Relaxed structures: amorphous Sr0.6P0.4O1.6 on GaN

The learned potential PET-MAD made the insulator by melting and quenching. DFT then relaxed each cell, the stacks only partly.

A periodic stack with two interfaces, and hydrogen caps where the channel is cut (Ga120H18N120O73P16Sr24), relaxed in r2SCAN:
371
Lattice="9.5674 5.5237 0 -9.5674 5.5237 0 0 0 49.2096" pbc="T T T"
Ga 2.998 5.379 -0.001
Ga 0.146 5.541 0.066
Ga 1.772 2.788 0.233
Ga 4.593 2.898 0.155
Ga 1.589 8.209 0.285
N -3.145 1.888 0.515
N -1.526 4.634 0.545
N 7.96 4.626 0.518
N -3.277 7.413 0.487
N 0.113 1.804 0.572
N -4.75 4.575 0.567
N 3.188 7.279 0.631
N -0.076 7.394 0.647
N 1.667 10.081 0.608
N 4.754 4.71 0.7
N -6.341 7.259 0.808
N 1.545 4.536 0.878
Ga -3.183 1.847 2.504
Ga -4.779 4.601 2.526
Ga -1.589 4.601 2.531
Ga 7.964 4.606 2.505
Ga -3.199 7.367 2.518
Ga 0.005 1.835 2.556
Ga -7.96 4.619 2.586
Ga 4.789 4.628 2.613
Ga 3.212 7.348 2.599
Ga -0.03 7.368 2.615
Ga 1.592 4.603 2.731
Ga -6.371 7.344 2.691
N 0 0 3.237
N -4.784 2.762 3.237
N -1.595 2.762 3.237
N 1.595 2.762 3.237
N 4.784 2.762 3.237
N -6.378 5.524 3.237
N -3.189 5.524 3.237
N 0 5.524 3.237
N 3.189 5.524 3.237
N 6.378 5.524 3.237
N -1.595 8.286 3.237
N 1.595 8.286 3.237
Ga 0 0 5.194
Ga -4.784 2.762 5.194
Ga -1.595 2.762 5.194
Ga 1.595 2.762 5.194
Ga 4.784 2.762 5.194
Ga -6.378 5.524 5.194
Ga -3.189 5.524 5.194
Ga 0 5.524 5.194
Ga 3.189 5.524 5.194
Ga 6.378 5.524 5.194
Ga -1.595 8.286 5.194
Ga 1.595 8.286 5.194
N -3.189 1.841 5.835
N 0 1.841 5.835
N 3.189 1.841 5.835
N -7.973 4.603 5.835
N -4.784 4.603 5.835
N -1.595 4.603 5.835
N 1.595 4.603 5.835
N 4.784 4.603 5.835
N 7.973 4.603 5.835
N -3.189 7.365 5.835
N 0 7.365 5.835
N 3.189 7.365 5.835
Ga -3.189 1.841 7.792
Ga 0 1.841 7.792
Ga 3.189 1.841 7.792
Ga -7.973 4.603 7.792
Ga -4.784 4.603 7.792
Ga -1.595 4.603 7.792
Ga 1.595 4.603 7.792
Ga 4.784 4.603 7.792
Ga 7.973 4.603 7.792
Ga -3.189 7.365 7.792
Ga 0 7.365 7.792
Ga 3.189 7.365 7.792
N 0 0 8.432
N -4.784 2.762 8.432
N -1.595 2.762 8.432
N 1.595 2.762 8.432
N 4.784 2.762 8.432
N -6.378 5.524 8.432
N -3.189 5.524 8.432
N 0 5.524 8.432
N 3.189 5.524 8.432
N 6.378 5.524 8.432
N -1.595 8.286 8.432
N 1.595 8.286 8.432
Ga 0 0 10.389
Ga -4.784 2.762 10.389
Ga -1.595 2.762 10.389
Ga 1.595 2.762 10.389
Ga 4.784 2.762 10.389
Ga -6.378 5.524 10.389
Ga -3.189 5.524 10.389
Ga 0 5.524 10.389
Ga 3.189 5.524 10.389
Ga 6.378 5.524 10.389
Ga -1.595 8.286 10.389
Ga 1.595 8.286 10.389
N -3.189 1.841 11.029
N 0 1.841 11.029
N 3.189 1.841 11.029
N -7.973 4.603 11.029
N -4.784 4.603 11.029
N -1.595 4.603 11.029
N 1.595 4.603 11.029
N 4.784 4.603 11.029
N 7.973 4.603 11.029
N -3.189 7.365 11.029
N 0 7.365 11.029
N 3.189 7.365 11.029
H -3.189 1.841 12.049
H 0 1.841 12.049
H 3.189 1.841 12.049
H -7.973 4.603 12.049
H -1.595 4.603 12.049
H 4.784 4.603 12.049
H -3.189 7.365 12.049
H 0 7.365 12.049
H 3.189 7.365 12.049
H -3.189 1.841 16.009
H 0 1.841 16.009
H 3.189 1.841 16.009
H -7.973 4.603 16.009
H -1.595 4.603 16.009
H 4.784 4.603 16.009
H -3.189 7.365 16.009
H 0 7.365 16.009
H 3.189 7.365 16.009
N -3.189 1.841 17.029
N 0 1.841 17.029
N 3.189 1.841 17.029
N -7.973 4.603 17.029
N -4.784 4.603 17.029
N -1.595 4.603 17.029
N 1.595 4.603 17.029
N 4.784 4.603 17.029
N 7.973 4.603 17.029
N -3.189 7.365 17.029
N 0 7.365 17.029
N 3.189 7.365 17.029
Ga 0 0 17.669
Ga -4.784 2.762 17.669
Ga -1.595 2.762 17.669
Ga 1.595 2.762 17.669
Ga 4.784 2.762 17.669
Ga -6.378 5.524 17.669
Ga -3.189 5.524 17.669
Ga 0 5.524 17.669
Ga 3.189 5.524 17.669
Ga 6.378 5.524 17.669
Ga -1.595 8.286 17.669
Ga 1.595 8.286 17.669
N 0 0 19.626
N -4.784 2.762 19.626
N -1.595 2.762 19.626
N 1.595 2.762 19.626
N 4.784 2.762 19.626
N -6.378 5.524 19.626
N -3.189 5.524 19.626
N 0 5.524 19.626
N 3.189 5.524 19.626
N 6.378 5.524 19.626
N -1.595 8.286 19.626
N 1.595 8.286 19.626
Ga -3.189 1.841 20.266
Ga 0 1.841 20.266
Ga 3.189 1.841 20.266
Ga -7.973 4.603 20.266
Ga -4.784 4.603 20.266
Ga -1.595 4.603 20.266
Ga 1.595 4.603 20.266
Ga 4.784 4.603 20.266
Ga 7.973 4.603 20.266
Ga -3.189 7.365 20.266
Ga 0 7.365 20.266
Ga 3.189 7.365 20.266
N -3.189 1.841 22.223
N 0 1.841 22.223
N 3.189 1.841 22.223
N -7.973 4.603 22.223
N -4.784 4.603 22.223
N -1.595 4.603 22.223
N 1.595 4.603 22.223
N 4.784 4.603 22.223
N 7.973 4.603 22.223
N -3.189 7.365 22.223
N 0 7.365 22.223
N 3.189 7.365 22.223
Ga 0 0 22.863
Ga -4.784 2.762 22.863
Ga -1.595 2.762 22.863
Ga 1.595 2.762 22.863
Ga 4.784 2.762 22.863
Ga -6.378 5.524 22.863
Ga -3.189 5.524 22.863
Ga 0 5.524 22.863
Ga 3.189 5.524 22.863
Ga 6.378 5.524 22.863
Ga -1.595 8.286 22.863
Ga 1.595 8.286 22.863
N 0 0 24.82
N -4.784 2.762 24.82
N -1.595 2.762 24.82
N 1.595 2.762 24.82
N 4.784 2.762 24.82
N -6.378 5.524 24.82
N -3.189 5.524 24.82
N 0 5.524 24.82
N 3.189 5.524 24.82
N 6.378 5.524 24.82
N -1.595 8.286 24.82
N 1.595 8.286 24.82
Ga -7.95 4.602 25.334
Ga 3.19 1.848 25.401
Ga 7.944 4.594 25.437
Ga -0.007 1.833 25.479
Ga -4.779 4.585 25.467
Ga -1.591 4.594 25.475
Ga 1.589 4.607 25.491
Ga 4.78 4.639 25.532
Ga -3.189 7.371 25.454
Ga -0.005 7.369 25.469
Ga -3.193 1.852 25.552
Ga 3.181 7.378 25.561
N -7.819 4.65 27.198
N 3.2 1.896 27.317
N -4.763 4.59 27.429
N -1.599 4.595 27.429
N 7.921 4.578 27.363
N -3.206 7.393 27.4
N -0.028 7.386 27.435
N 0.007 1.727 27.476
N -3.199 1.897 27.532
N 1.512 4.574 27.477
N 4.753 4.714 27.542
N 3.104 7.421 27.583
Ga 0.07 10.822 27.81
Ga -6.32 5.581 27.892
Ga 1.589 2.708 27.98
Ga 4.778 2.834 27.952
Ga -3.201 5.532 27.971
Ga -0.063 5.569 28.068
Ga -1.605 8.325 28.102
Ga 1.473 8.468 28.066
Ga -1.552 2.761 28.209
Ga 6.437 5.576 28.233
Ga -4.821 2.792 28.284
Ga 3.058 5.553 28.292
O 0.449 9.601 29.298
O 4.41 2.727 29.782
O -6.19 5.9 29.768
O 1.882 2.362 29.93
O -3.133 5.656 29.868
O -1.983 7.952 29.938
O -1.093 2.822 29.98
O 2.425 5.551 30
O 6.992 5.655 29.965
O -0.613 5.857 29.984
O -4.897 2.91 30.127
P -6.255 7.354 30.368
P -1.96 6.501 30.471
Sr -0.233 0.466 30.635
Sr 0.689 4.151 31.236
Sr -2.976 1.973 31.36
Sr 2.844 7.307 31.518
O -6.081 7.227 31.846
Sr -4.974 5.006 31.862
O -2.166 6.492 31.969
O -7.346 4.243 32.177
O -0.307 9.978 32.583
O -0.708 1.911 32.725
Sr -2.561 8.81 33.021
O 0.969 7.077 33.139
P 1.096 10.165 33.091
O 4.765 7.94 33.161
O 6.189 5.867 33.548
O -8.232 6.153 33.462
O 1.236 3.172 33.584
O 3.632 5.75 33.636
P 0.374 1.938 33.8
P 4.881 6.575 33.958
O 1.251 9.317 34.431
P 0.643 7.726 34.455
O -5.41 5.592 34.732
O -0.84 7.93 34.687
O -3.908 7.638 34.882
O -0.06 1.719 35.228
Sr 2.073 4.678 35.333
P -5.098 6.889 35.475
O 4.928 6.951 35.462
O 1.452 7.197 35.625
Sr 3.456 8.917 35.764
O 3.28 2.223 35.878
Sr -2.258 1.51 36.221
O -0.543 4.821 36.162
Sr -1.944 6.837 36.539
O -4.418 6.386 36.933
O -4.295 3.918 37.482
P -0.366 4.318 37.604
O -6.469 5.174 37.723
O 7.609 5.247 37.699
O -1.05 2.947 37.834
Sr 1.724 1.788 37.93
O 1.164 4.187 37.859
P -4.961 5.228 37.945
O -1.291 8.376 38.23
O 5.904 3.587 38.507
O -1.059 5.319 38.582
P -2.084 9.614 38.66
O -4.48 5.588 39.328
O 3.661 2.667 39.35
Sr -2.787 3.735 39.712
P 4.93 3.416 39.775
O -1.812 9.903 40.116
O 0.608 2.427 40.331
O 4.566 4.823 40.251
Sr -0.942 7.165 40.463
Sr 2.052 4.533 40.624
O -3.851 8.172 40.844
O -1.774 1.801 41.073
O 1.124 6.583 41.238
P -0.326 1.994 41.424
O -1.722 4.97 41.694
Sr -5.404 6.512 41.672
O -4.459 4.151 41.786
Sr 6.301 5.217 42.036
O 0.327 0.716 42.062
O 3.054 3.155 42.517
O -0.274 3.114 42.603
O 4.997 7.338 42.729
Sr 2.299 7.694 42.897
P -4.264 3.272 43.005
P -1.394 4.222 42.958
O -2.652 3.315 43.404
O 1.403 9.984 43.393
O -1.166 10.131 43.357
P 0.169 10.864 43.438
P 3.836 3.24 43.847
O 4.746 4.495 43.902
O -4.866 7.46 43.931
O -0.959 4.956 44.173
O -4.954 3.78 44.259
O 0.151 0.793 44.588
O 2.935 3.29 45.099
O 1.915 7.249 45.15
Sr 7.958 4.843 46.113
Sr 3.617 5.695 46.132
Sr -0.157 6.467 46.075
Sr 2.614 9.442 46.057
Sr -3.113 3.374 46.181
Sr 1.182 1.964 46.44
Sr -4.443 7.26 46.406
O -3.081 5.475 47.219
O -1.593 8.188 47.164
O -1.087 2.74 47.265
O 5.963 5.428 47.253
O -6.299 5.987 47.313
O 4.369 8.213 47.272
O 0.37 10.812 47.303
O 1.397 5.917 47.849
O 3.163 3.542 48.049
Ga -1.65 8.308 49.005
Ga -1.459 2.76 49.058
Ga -6.311 5.542 49.106
Ga -3.158 5.507 49.053
Ga 6.305 5.559 49.055
Ga 4.739 8.253 49.074
Ga 0.072 10.985 49.091

A periodic stack with two interfaces, and hydrogen caps where the channel is cut (Ga120H18N120O73P16Sr24), relaxed in r2SCAN:
371
Lattice="9.5674 5.5237 0 -9.5674 5.5237 0 0 0 47.5765" pbc="T T T"
Ga -1.601 2.797 0.09
Ga -3.178 5.526 0.129
Ga -0.014 5.522 0.097
Ga -1.619 8.264 0.536
N 0.01 1.846 0.584
N -3.198 1.896 0.645
N 3.261 1.943 0.555
N -7.909 4.62 0.572
N -4.817 4.644 0.576
N 1.573 4.599 0.63
N 4.835 4.652 0.617
N 3.172 7.386 0.573
N -1.594 4.618 0.742
N 0.011 7.352 0.697
N -1.541 10.129 0.674
N -3.21 7.331 0.756
Ga 3.203 1.86 2.542
Ga -7.961 4.603 2.538
Ga 3.187 7.365 2.541
Ga -3.198 1.849 2.59
Ga 0.007 1.84 2.562
Ga -4.803 4.603 2.571
Ga 1.602 4.595 2.583
Ga 4.789 4.607 2.55
Ga 7.98 4.645 2.634
Ga -1.593 4.603 2.653
Ga -3.226 7.351 2.684
Ga 0.035 7.351 2.659
N 0 0 3.237
N -4.784 2.762 3.237
N -1.595 2.762 3.237
N 1.595 2.762 3.237
N 4.784 2.762 3.237
N -6.378 5.524 3.237
N -3.189 5.524 3.237
N 0 5.524 3.237
N 3.189 5.524 3.237
N 6.378 5.524 3.237
N -1.595 8.286 3.237
N 1.595 8.286 3.237
Ga 0 0 5.194
Ga -4.784 2.762 5.194
Ga -1.595 2.762 5.194
Ga 1.595 2.762 5.194
Ga 4.784 2.762 5.194
Ga -6.378 5.524 5.194
Ga -3.189 5.524 5.194
Ga 0 5.524 5.194
Ga 3.189 5.524 5.194
Ga 6.378 5.524 5.194
Ga -1.595 8.286 5.194
Ga 1.595 8.286 5.194
N -3.189 1.841 5.835
N 0 1.841 5.835
N 3.189 1.841 5.835
N -7.973 4.603 5.835
N -4.784 4.603 5.835
N -1.595 4.603 5.835
N 1.595 4.603 5.835
N 4.784 4.603 5.835
N 7.973 4.603 5.835
N -3.189 7.365 5.835
N 0 7.365 5.835
N 3.189 7.365 5.835
Ga -3.189 1.841 7.792
Ga 0 1.841 7.792
Ga 3.189 1.841 7.792
Ga -7.973 4.603 7.792
Ga -4.784 4.603 7.792
Ga -1.595 4.603 7.792
Ga 1.595 4.603 7.792
Ga 4.784 4.603 7.792
Ga 7.973 4.603 7.792
Ga -3.189 7.365 7.792
Ga 0 7.365 7.792
Ga 3.189 7.365 7.792
N 0 0 8.432
N -4.784 2.762 8.432
N -1.595 2.762 8.432
N 1.595 2.762 8.432
N 4.784 2.762 8.432
N -6.378 5.524 8.432
N -3.189 5.524 8.432
N 0 5.524 8.432
N 3.189 5.524 8.432
N 6.378 5.524 8.432
N -1.595 8.286 8.432
N 1.595 8.286 8.432
Ga 0 0 10.389
Ga -4.784 2.762 10.389
Ga -1.595 2.762 10.389
Ga 1.595 2.762 10.389
Ga 4.784 2.762 10.389
Ga -6.378 5.524 10.389
Ga -3.189 5.524 10.389
Ga 0 5.524 10.389
Ga 3.189 5.524 10.389
Ga 6.378 5.524 10.389
Ga -1.595 8.286 10.389
Ga 1.595 8.286 10.389
N -3.189 1.841 11.029
N 0 1.841 11.029
N 3.189 1.841 11.029
N -7.973 4.603 11.029
N -4.784 4.603 11.029
N -1.595 4.603 11.029
N 1.595 4.603 11.029
N 4.784 4.603 11.029
N 7.973 4.603 11.029
N -3.189 7.365 11.029
N 0 7.365 11.029
N 3.189 7.365 11.029
H -3.189 1.841 12.049
H 0 1.841 12.049
H 3.189 1.841 12.049
H -7.973 4.603 12.049
H -1.595 4.603 12.049
H 4.784 4.603 12.049
H -3.189 7.365 12.049
H 0 7.365 12.049
H 3.189 7.365 12.049
H -3.189 1.841 16.009
H 0 1.841 16.009
H 3.189 1.841 16.009
H -7.973 4.603 16.009
H -1.595 4.603 16.009
H 4.784 4.603 16.009
H -3.189 7.365 16.009
H 0 7.365 16.009
H 3.189 7.365 16.009
N -3.189 1.841 17.029
N 0 1.841 17.029
N 3.189 1.841 17.029
N -7.973 4.603 17.029
N -4.784 4.603 17.029
N -1.595 4.603 17.029
N 1.595 4.603 17.029
N 4.784 4.603 17.029
N 7.973 4.603 17.029
N -3.189 7.365 17.029
N 0 7.365 17.029
N 3.189 7.365 17.029
Ga 0 0 17.669
Ga -4.784 2.762 17.669
Ga -1.595 2.762 17.669
Ga 1.595 2.762 17.669
Ga 4.784 2.762 17.669
Ga -6.378 5.524 17.669
Ga -3.189 5.524 17.669
Ga 0 5.524 17.669
Ga 3.189 5.524 17.669
Ga 6.378 5.524 17.669
Ga -1.595 8.286 17.669
Ga 1.595 8.286 17.669
N 0 0 19.626
N -4.784 2.762 19.626
N -1.595 2.762 19.626
N 1.595 2.762 19.626
N 4.784 2.762 19.626
N -6.378 5.524 19.626
N -3.189 5.524 19.626
N 0 5.524 19.626
N 3.189 5.524 19.626
N 6.378 5.524 19.626
N -1.595 8.286 19.626
N 1.595 8.286 19.626
Ga -3.189 1.841 20.266
Ga 0 1.841 20.266
Ga 3.189 1.841 20.266
Ga -7.973 4.603 20.266
Ga -4.784 4.603 20.266
Ga -1.595 4.603 20.266
Ga 1.595 4.603 20.266
Ga 4.784 4.603 20.266
Ga 7.973 4.603 20.266
Ga -3.189 7.365 20.266
Ga 0 7.365 20.266
Ga 3.189 7.365 20.266
N -3.189 1.841 22.223
N 0 1.841 22.223
N 3.189 1.841 22.223
N -7.973 4.603 22.223
N -4.784 4.603 22.223
N -1.595 4.603 22.223
N 1.595 4.603 22.223
N 4.784 4.603 22.223
N 7.973 4.603 22.223
N -3.189 7.365 22.223
N 0 7.365 22.223
N 3.189 7.365 22.223
Ga 0 0 22.863
Ga -4.784 2.762 22.863
Ga -1.595 2.762 22.863
Ga 1.595 2.762 22.863
Ga 4.784 2.762 22.863
Ga -6.378 5.524 22.863
Ga -3.189 5.524 22.863
Ga 0 5.524 22.863
Ga 3.189 5.524 22.863
Ga 6.378 5.524 22.863
Ga -1.595 8.286 22.863
Ga 1.595 8.286 22.863
N 0 0 24.82
N -4.784 2.762 24.82
N -1.595 2.762 24.82
N 1.595 2.762 24.82
N 4.784 2.762 24.82
N -6.378 5.524 24.82
N -3.189 5.524 24.82
N 0 5.524 24.82
N 3.189 5.524 24.82
N 6.378 5.524 24.82
N -1.595 8.286 24.82
N 1.595 8.286 24.82
Ga 1.599 4.612 25.408
Ga 7.962 4.602 25.38
Ga 6.354 7.377 25.412
Ga -0.018 1.815 25.456
Ga -1.611 4.58 25.514
Ga 4.803 4.599 25.516
Ga -6.35 7.344 25.465
Ga -3.173 7.364 25.548
Ga 0.006 7.375 25.456
Ga 3.188 7.389 25.513
Ga 1.594 10.118 25.493
Ga -4.784 4.609 25.552
N 7.869 4.612 27.24
N -3.313 1.914 27.285
N 1.613 4.566 27.369
N -6.353 7.342 27.426
N -0.001 7.314 27.389
N 1.546 10.086 27.413
N 0.009 1.741 27.466
N -1.578 4.465 27.507
N 4.83 4.62 27.523
N -4.802 4.66 27.515
N -3.108 7.371 27.535
N 3.141 7.392 27.474
Ga 1.6 2.707 27.733
Ga -0.009 5.477 27.931
Ga 3.211 5.536 27.98
Ga 6.461 5.66 27.973
Ga -1.49 8.392 28.044
Ga -1.675 2.522 28.077
Ga -0.145 10.862 28.098
Ga -4.814 2.801 28.188
Ga -6.475 5.503 28.173
Ga -3.141 5.504 28.242
Ga -4.742 8.251 28.238
Ga 1.503 8.287 28.175
O 7.61 6.527 29.335
O -0.377 9.347 29.335
O 2.869 5.437 29.843
O 0.344 5.665 29.773
O -6.906 5.343 29.928
O -4.58 2.731 29.978
O -2.872 5.382 30.022
O -4.972 8.117 29.987
O 1.747 7.694 30.123
P 1.65 6.195 30.458
O 0.321 2.901 31.093
Sr -4.913 4.871 31.161
Sr 0.867 10.058 31.265
Sr 6.325 6.971 31.385
Sr 3.188 3.488 31.474
Sr -1.148 4.896 31.54
O 1.561 5.743 31.902
O 4.832 5.142 32.432
P 0.371 2.204 32.458
O -0.696 1.076 32.588
O 1.789 1.635 32.688
O -3.045 3.626 32.829
O 0.334 7.852 33.199
O 2.21 9.559 33.297
O 0.049 3.262 33.568
O -4.511 5.463 33.782
O -1.975 5.646 33.845
P 5.186 5.093 33.907
P -3.202 4.691 33.968
P 1.35 8.58 34.114
O 6.237 4.079 34.251
Sr 1.041 5.451 34.406
O 5.571 6.491 34.403
Sr -1.701 8.011 34.542
O 3.784 4.608 34.627
Sr -7.001 6.029 34.819
O 2.242 7.543 34.835
Sr -1.649 1.854 34.876
O 0.504 9.345 35.157
O -3.174 3.955 35.338
O 3.832 2.377 35.946
Sr 4.337 8.049 35.931
P 3.589 3.865 36.12
O 0.49 0.915 36.323
O 2.115 4.22 36.379
O -0.222 6.454 36.484
O -6.193 4.584 36.598
O -2.48 7.585 36.832
O 4.54 4.545 37.065
O 7.792 5.735 37.115
Sr -4.338 5.853 37.294
P -0.524 1.039 37.482
P -1.232 6.974 37.518
Sr 1.246 9.589 37.48
O -0.947 2.512 37.6
Sr 0.383 4.334 38.177
O 4.333 7.339 38.35
Sr 6.511 4.086 38.381
O -1.672 5.812 38.429
O -0.637 8.08 38.426
O 0.128 0.465 38.763
O -4.398 7.474 39.522
P 3.786 6.728 39.57
O 2.119 6.842 39.616
O -4.529 4.926 39.673
O 4.265 5.402 40.042
O 1.807 9.361 40.156
O 1.294 3.082 40.297
P -4.61 6.24 40.437
Sr -1.198 7.012 40.672
O -0.591 4.666 40.78
O 3.766 7.803 40.836
P 2.162 8.043 40.751
O -2.051 9.366 40.783
Sr 1.081 0.638 40.907
O -5.953 6.452 41.191
Sr 3.563 3.394 41.342
P 0.377 3.663 41.428
O -3.458 6.192 41.503
Sr -2.947 3.761 41.628
O -0.478 2.498 41.982
O 1.384 7.669 41.975
P -2.369 9.333 42.269
O 5.673 3.77 42.53
O 1.321 4.304 42.451
O -1.789 8.039 42.94
O 7.84 4.98 43.04
O -4.903 4.206 43.512
O 1.572 0.994 43.614
O -3.468 2.142 43.591
O -1.713 4.792 43.759
O 3.607 7.465 43.84
Sr -4.018 6.725 43.875
O 3.463 2.576 43.997
P -4.731 2.806 44.143
Sr 1.517 6.098 44.198
Sr -1.036 1.45 44.257
Sr 2.116 9.693 44.266
Sr 5.027 5.119 44.479
P 2.41 1.722 44.676
Sr -1.391 9.118 45.158
P -1.645 4.74 45.251
O 1.492 2.53 45.636
O -6.411 6.111 45.556
O -4.706 3.009 45.697
O 1.095 8.088 45.688
O 0.173 10.83 45.673
O -1.611 3.293 45.817
O 3.069 5.27 45.756
O -2.868 5.507 45.842
O -0.364 5.462 45.79
O 6.879 5.713 45.802
O -3.773 8.449 45.803
Ga 4.939 2.855 47.41
Ga -9.514 5.518 47.447
Ga 1.558 8.278 47.434
Ga -4.794 2.776 47.532
Ga 1.615 2.788 47.512
Ga 3.195 5.515 47.504
Ga -6.376 5.644 47.503
Ga 6.44 5.571 47.527
